Relaxed structures from a DFT study of the aqueous cleavage of the Si-Br bond of SiH3-Br by acid hydrolysis with H3O⁺; 3 further explicit waters

They can include metastable forms and fragments. Learned potentials proposed many of the starting structures.

The reactants' complex (1 Br, 12 H, 4 O and 1 Si atoms, charge +1, singlet), relaxed in B3LYP-D4 in a continuum of water:
18
pbc="F F F"
Si -1.643 -1.295 -0.726
Br -3.053 -2.758 0.351
O 0.087 0.462 -1.909
O 1.316 1.076 0.3
O -0.514 1.935 1.885
O 2.099 -1.165 1.282
H -1.883 -0.007 -0.053
H -0.302 -1.857 -0.496
H -2.082 -1.334 -2.132
H -0.351 1.208 -2.351
H 0.875 0.876 -0.592
H 0.649 0.056 -2.589
H 0.587 1.437 0.926
H 1.646 0.184 0.683
H -1.369 1.557 1.62
H -0.639 2.897 1.841
H 1.561 -1.884 0.912
H 3.015 -1.388 1.047

The products' complex (1 Br, 12 H, 4 O and 1 Si atoms, charge +1, singlet), relaxed in B3LYP-D4 in a continuum of water:
18
pbc="F F F"
Si -0.548 -2.96 -0.641
Br -2.874 0.516 -0.539
O 1.267 2.098 0.614
O -0.346 2.094 -1.381
O 1.315 -0.386 1.421
O -0.576 -1.545 0.259
H -1.784 -3.735 -0.388
H -0.438 -2.644 -2.084
H 0.646 -3.693 -0.169
H 0.968 2.705 1.316
H 1.309 0.591 1.142
H 2.154 2.409 0.36
H -1.208 1.609 -1.098
H -0.578 3.007 -1.637
H 1.18 -0.427 2.386
H 0.519 -0.881 0.948
H 0.301 2.133 -0.578
H -1.308 -0.893 0.069

An intermediate (1 Br, 12 H, 4 O and 1 Si atoms, charge +1, singlet), relaxed in B3LYP-D4 in a continuum of water:
18
pbc="F F F"
Si -1.178 0.567 1.354
Br -0.176 2.791 2.097
O 0.017 -1.974 -0.994
O 2.184 1.657 -0.048
O 1.125 0.247 -1.813
O -1.826 -1.212 0.79
H -1.429 1.129 0.019
H -2.239 0.637 2.368
H 0.103 -0.089 1.646
H 0.416 0.774 -2.225
H -0.319 -2.464 -1.765
H 0.667 -2.567 -0.579
H 1.553 2.052 0.594
H 2.817 1.151 0.489
H 1.55 0.822 -1.025
H 0.708 -0.616 -1.469
H -1.23 -1.615 0.095
H -2.742 -1.292 0.468
